Relaxed structures: Im-3m Mo(110) on R3m Ga3PO7(11-20)

9 cells of Mo(110) on 2 of Ga3PO7(11-20), with [3-31] along [0001]; the film is strained by −0.6% and −2.2% in the plane and +1.0% along its normal. The learned potential PET-MAD placed the film on the substrate, for up to three pairs of terminations. DFT then relaxed up to 6 Å on each side of the interface, with the rest of the substrate held and the rest of the film rigid, and the same atoms of each slab alone.

The interface (Ga30Mo54O70P10), relaxed in r2SCAN+rVV10:
164
Lattice="2.9771 6.041 0 -7.1797 6.041 0 0 0 46.08" pbc="T T F"
O -1.834 5.592 7.065
O -3.935 11.633 7.065
O -2.55 2.172 7.385
O -4.651 8.213 7.385
Ga -3.1 6.851 7.541
Ga 1.978 6.851 7.541
O 0.578 3.773 7.833
O -1.523 9.814 7.833
Ga -5.679 5.201 8.394
Ga -0.6 5.201 8.394
P -5.747 8.659 8.395
P -0.668 8.659 8.395
O 0.347 1.507 8.687
O -1.754 7.548 8.687
O -4.117 6.177 8.908
O 0.961 6.177 8.908
O -3.069 2.864 9.789
O -5.17 8.905 9.789
O -1.537 5.067 10.078
O -3.638 11.108 10.078
Ga -2.862 6.41 10.299
Ga 2.217 6.41 10.299
Ga -1.86 3.46 11.065
Ga -3.961 9.501 11.065
O -0.625 2.02 11.159
O -2.726 8.061 11.159
O -4.002 5.498 11.427
O 1.076 5.498 11.427
Ga 0.545 2.241 12.632
O -2.912 3.157 12.632
O -0.524 4.089 12.632
P -4.906 5.502 12.632
P 0.172 5.501 12.632
O -6.038 6.506 12.632
O -0.959 6.506 12.632
Ga -1.556 8.282 12.632
O -5.013 9.198 12.632
O -2.625 10.13 12.632
O -4.075 5.539 13.895
O 1.004 5.539 13.895
O -0.585 2.01 14.13
O -2.686 8.05 14.13
Ga -1.845 3.419 14.17
Ga -3.946 9.46 14.17
Ga -2.895 6.439 15.039
Ga 2.183 6.439 15.039
O -1.635 5.03 15.079
O -3.737 11.071 15.079
O -5.126 8.559 15.313
O -0.047 8.559 15.313
O 0.526 1.068 16.577
P 1.223 2.481 16.577
O 0.091 3.486 16.577
Ga -5.584 5.261 16.577
Ga -0.505 5.261 16.577
O -3.963 6.177 16.577
O 1.116 6.177 16.577
O -1.575 7.109 16.577
P -0.879 8.522 16.577
O -2.01 9.527 16.577
O -5.126 8.559 17.84
O -0.047 8.559 17.84
O -1.635 5.03 18.075
Ga -2.895 6.439 18.115
Ga 2.183 6.439 18.115
O -3.737 11.071 18.075
O -0.585 2.01 19.024
Ga -1.845 3.419 18.984
O -2.686 8.05 19.024
Ga -3.946 9.46 18.984
O -4.075 5.539 19.258
O 1.004 5.539 19.258
Ga 0.545 2.241 20.522
O -2.912 3.157 20.522
O -0.524 4.089 20.522
P -4.906 5.502 20.522
P 0.172 5.501 20.522
O -6.038 6.506 20.522
O -0.959 6.506 20.522
Ga -1.556 8.282 20.522
O -5.013 9.198 20.522
O -2.625 10.13 20.522
O -4.041 5.517 21.769
O 1.009 5.532 21.779
O -0.588 2.021 22.008
O -2.703 8.034 22.008
Ga -1.842 3.428 22.07
Ga -3.943 9.463 22.055
Ga -2.85 6.414 22.908
Ga 2.191 6.439 22.886
O -3.727 11.078 22.961
O -1.628 4.992 23.094
O -0.035 8.534 23.18
O -5.233 8.708 23.174
O 0.495 1.123 24.406
O 1.15 6.118 24.417
O -4.026 6.219 24.351
O -2.078 9.462 24.375
P 1.2 2.528 24.48
Ga -5.58 5.195 24.452
O -1.526 7.119 24.517
P -0.857 8.549 24.459
Ga -0.522 5.331 24.617
O 0.094 3.531 24.717
O -2.974 2.811 25.677
O -4.979 8.521 25.66
Ga 2.218 6.557 25.884
Ga -3.487 7.161 25.885
O -3.488 11.188 26.102
O -0.918 5.384 26.501
Mo -2.879 3.211 27.755
Mo -0.195 4.005 27.942
Mo -5.191 5.401 27.89
Mo -2.62 5.891 27.902
Mo -5.062 8.048 27.935
Mo 0.048 6.657 27.969
Mo -4.766 10.625 27.972
Mo -2.38 8.655 28.058
Mo -0.417 1.417 28.158
Mo -3.964 4.32 30.14
Mo -1.39 4.965 30.126
Mo -1.179 7.675 30.121
Mo -3.579 9.696 30.143
Mo -1.585 2.338 30.203
Mo 1.028 2.978 30.218
Mo 1.195 5.649 30.151
Mo -6.34 6.314 30.184
Mo -3.788 6.991 30.168
Mo -0.383 1.296 32.417
Mo -2.777 3.314 32.399
Mo -0.179 3.987 32.422
Mo -5.166 5.322 32.408
Mo -2.581 5.997 32.399
Mo 0.005 6.658 32.4
Mo -4.962 8.011 32.408
Mo -2.374 8.681 32.408
Mo -4.765 10.698 32.426
Mo -1.572 2.302 34.664
Mo 1.016 2.973 34.664
Mo -3.965 4.316 34.664
Mo -1.377 4.987 34.664
Mo 1.211 5.658 34.664
Mo -6.358 6.329 34.664
Mo -3.77 7.001 34.664
Mo -1.182 7.672 34.664
Mo -3.576 9.685 34.664
Mo -0.371 1.295 36.908
Mo -2.764 3.309 36.908
Mo -0.176 3.98 36.908
Mo -5.158 5.322 36.908
Mo -2.57 5.994 36.908
Mo 0.018 6.665 36.908
Mo -4.963 8.007 36.908
Mo -2.375 8.678 36.908
Mo -4.768 10.692 36.908
Mo -1.569 2.303 39.077
Mo 1.019 2.975 39.077
Mo -3.962 4.317 39.077
Mo -1.374 4.988 39.077
Mo 1.213 5.66 39.077
Mo -6.356 6.331 39.077
Mo -3.768 7.002 39.077
Mo -1.18 7.673 39.077
Mo -3.573 9.687 39.077

The strained slab of Im-3m Mo(110) alone (Mo54), relaxed in r2SCAN+rVV10:
54
Lattice="2.9771 6.041 0 -7.1797 6.041 0 0 0 25.6" pbc="T T F"
Mo -0.287 1.29 7.262
Mo -2.68 3.304 7.262
Mo -0.093 3.975 7.262
Mo -5.074 5.317 7.262
Mo -2.486 5.989 7.262
Mo 0.102 6.66 7.262
Mo -4.879 8.002 7.262
Mo -2.291 8.674 7.262
Mo -4.684 10.687 7.262
Mo -1.484 2.297 9.407
Mo 1.104 2.968 9.407
Mo -3.877 4.311 9.407
Mo -1.289 4.982 9.407
Mo 1.298 5.653 9.407
Mo -6.271 6.324 9.407
Mo -3.683 6.996 9.407
Mo -1.095 7.667 9.407
Mo -3.488 9.681 9.407
Mo -0.288 1.29 11.659
Mo -2.681 3.304 11.659
Mo -0.093 3.975 11.659
Mo -5.074 5.317 11.659
Mo -2.486 5.989 11.659
Mo 0.102 6.66 11.659
Mo -4.879 8.002 11.659
Mo -2.292 8.674 11.659
Mo -4.685 10.687 11.659
Mo -1.484 2.297 13.918
Mo 1.104 2.968 13.918
Mo -3.877 4.311 13.918
Mo -1.29 4.982 13.918
Mo 1.298 5.653 13.918
Mo -6.271 6.324 13.918
Mo -3.683 6.996 13.918
Mo -1.095 7.667 13.918
Mo -3.488 9.681 13.918
Mo -0.284 1.29 16.161
Mo -2.677 3.304 16.161
Mo -0.089 3.975 16.161
Mo -5.07 5.317 16.161
Mo -2.482 5.989 16.161
Mo 0.106 6.66 16.161
Mo -4.875 8.002 16.161
Mo -2.288 8.674 16.161
Mo -4.681 10.687 16.161
Mo -1.482 2.298 18.33
Mo 1.106 2.97 18.33
Mo -3.875 4.312 18.33
Mo -1.287 4.983 18.33
Mo 1.301 5.655 18.33
Mo -6.268 6.326 18.33
Mo -3.68 6.997 18.33
Mo -1.092 7.668 18.33
Mo -3.486 9.682 18.33

The interface (Ga30Mo54O70P10), relaxed in r2SCAN+rVV10:
164
Lattice="2.9771 6.041 0 -7.1797 6.041 0 0 0 46.08" pbc="T T F"
O -1.137 5.158 7.015
O -3.238 11.199 7.015
Ga -1.731 3.604 7.421
O -5.342 8.724 7.36
O -0.264 8.724 7.36
Ga -3.833 9.646 7.421
O -0.274 3.301 8.609
O -2.375 9.342 8.609
P 1.054 2.513 8.71
Ga -5.498 5.542 8.711
Ga -0.42 5.542 8.711
O -3.864 6.174 8.736
O 1.214 6.174 8.736
P -1.048 8.554 8.71
O -6.559 7.12 8.837
O -1.481 7.12 8.837
O -3.169 2.976 9.852
O -5.271 9.017 9.852
O -1.539 5.052 10.202
Ga -2.882 6.404 10.226
Ga 2.196 6.404 10.226
O -3.641 11.093 10.202
Ga -1.825 3.471 11.137
Ga -3.926 9.512 11.137
O -0.617 2.017 11.16
O -2.718 8.057 11.16
O -4.033 5.531 11.432
O 1.045 5.531 11.432
Ga 0.545 2.241 12.662
O -2.912 3.157 12.662
O -0.524 4.089 12.662
P -4.906 5.502 12.662
P 0.172 5.501 12.662
O -6.038 6.506 12.662
O -0.959 6.506 12.662
Ga -1.556 8.282 12.662
O -5.013 9.198 12.662
O -2.625 10.13 12.662
O -4.075 5.539 13.925
O 1.004 5.539 13.925
O -0.585 2.01 14.16
Ga -1.845 3.419 14.2
O -2.686 8.05 14.16
Ga -3.946 9.46 14.2
O -1.635 5.03 15.108
Ga -2.895 6.439 15.068
Ga 2.183 6.439 15.068
O -3.737 11.071 15.108
O -5.126 8.559 15.343
O -0.047 8.559 15.343
O 0.526 1.068 16.607
P 1.223 2.481 16.607
O 0.091 3.486 16.607
Ga -5.584 5.261 16.607
Ga -0.505 5.261 16.607
O -3.963 6.177 16.607
O 1.116 6.177 16.607
O -1.575 7.109 16.607
P -0.879 8.522 16.607
O -2.01 9.527 16.607
O -5.126 8.559 17.87
O -0.047 8.559 17.87
O -1.635 5.03 18.105
Ga -2.895 6.439 18.145
Ga 2.183 6.439 18.145
O -3.737 11.071 18.105
Ga -1.845 3.419 19.013
Ga -3.946 9.46 19.013
O -0.585 2.01 19.053
O -2.686 8.05 19.053
O -4.075 5.539 19.288
O 1.004 5.539 19.288
Ga 0.545 2.241 20.552
O -2.912 3.157 20.552
O -0.524 4.089 20.552
P -4.906 5.502 20.552
P 0.172 5.501 20.552
O -6.038 6.506 20.552
O -0.959 6.506 20.552
Ga -1.556 8.282 20.552
O -5.013 9.198 20.552
O -2.625 10.13 20.552
O -4.066 5.505 21.809
O 1.023 5.524 21.803
O -0.608 1.986 22.058
Ga -1.824 3.427 22.076
O -2.689 8.052 22.051
Ga -3.926 9.501 22.072
Ga -2.908 6.423 22.922
O -1.649 5.027 23.047
Ga 2.134 6.429 23.043
O -5.192 8.562 23.072
O -3.774 11.044 23.111
O -3.125 2.642 23.185
O -4.02 6.219 24.426
P -5.894 8.488 24.399
O 0.054 3.406 24.454
Ga -0.506 5.429 24.502
O 1.066 6.255 24.497
O -6.556 7.104 24.544
O -1.637 7.188 24.51
P -0.934 8.592 24.465
Ga -5.667 5.329 24.634
O -2.09 9.562 24.621
O -4.903 8.779 25.549
O -2.981 2.662 25.693
Ga -3.415 7.272 25.841
Ga -1.081 2.897 25.981
O -1.243 4.858 26.154
O -6.05 5.243 26.554
Mo 2.436 5.717 27.92
Mo -5.015 9.006 27.856
Mo -2.293 9.809 27.944
Mo -2.693 4.4 28.029
Mo -0.087 5.187 27.959
Mo -5.066 6.438 28.048
Mo 0.036 7.782 27.988
Mo -2.499 7.194 28.14
Mo -0.261 2.314 28.216
Mo -3.501 10.756 30.138
Mo -1.486 3.414 30.224
Mo 1.11 4.065 30.192
Mo -3.881 5.386 30.19
Mo -1.261 6.066 30.234
Mo 1.288 6.738 30.239
Mo -3.673 8.117 30.215
Mo -1.075 8.759 30.235
Mo -6.238 7.389 30.262
Mo -5.073 6.403 32.443
Mo -0.275 2.387 32.478
Mo -2.674 4.402 32.473
Mo -0.085 5.065 32.468
Mo 2.493 5.731 32.468
Mo -2.483 7.083 32.466
Mo 0.114 7.756 32.46
Mo -4.867 9.109 32.458
Mo -2.283 9.77 32.463
Mo -1.472 3.387 34.719
Mo 1.116 4.058 34.719
Mo -3.865 5.4 34.719
Mo -1.277 6.072 34.719
Mo 1.311 6.743 34.719
Mo -6.258 7.414 34.719
Mo -3.671 8.085 34.719
Mo -1.083 8.756 34.719
Mo -3.476 10.77 34.719
Mo -0.271 2.38 36.962
Mo -2.664 4.393 36.962
Mo -0.077 5.064 36.962
Mo 2.511 5.736 36.962
Mo -5.058 6.407 36.962
Mo -2.47 7.078 36.962
Mo 0.118 7.749 36.962
Mo -4.863 9.092 36.962
Mo -2.275 9.763 36.962
Mo -1.469 3.388 39.131
Mo 1.119 4.059 39.131
Mo -3.863 5.402 39.131
Mo -1.275 6.073 39.131
Mo 1.313 6.744 39.131
Mo -6.256 7.415 39.131
Mo -3.668 8.086 39.131
Mo -1.08 8.758 39.131
Mo -3.473 10.771 39.131
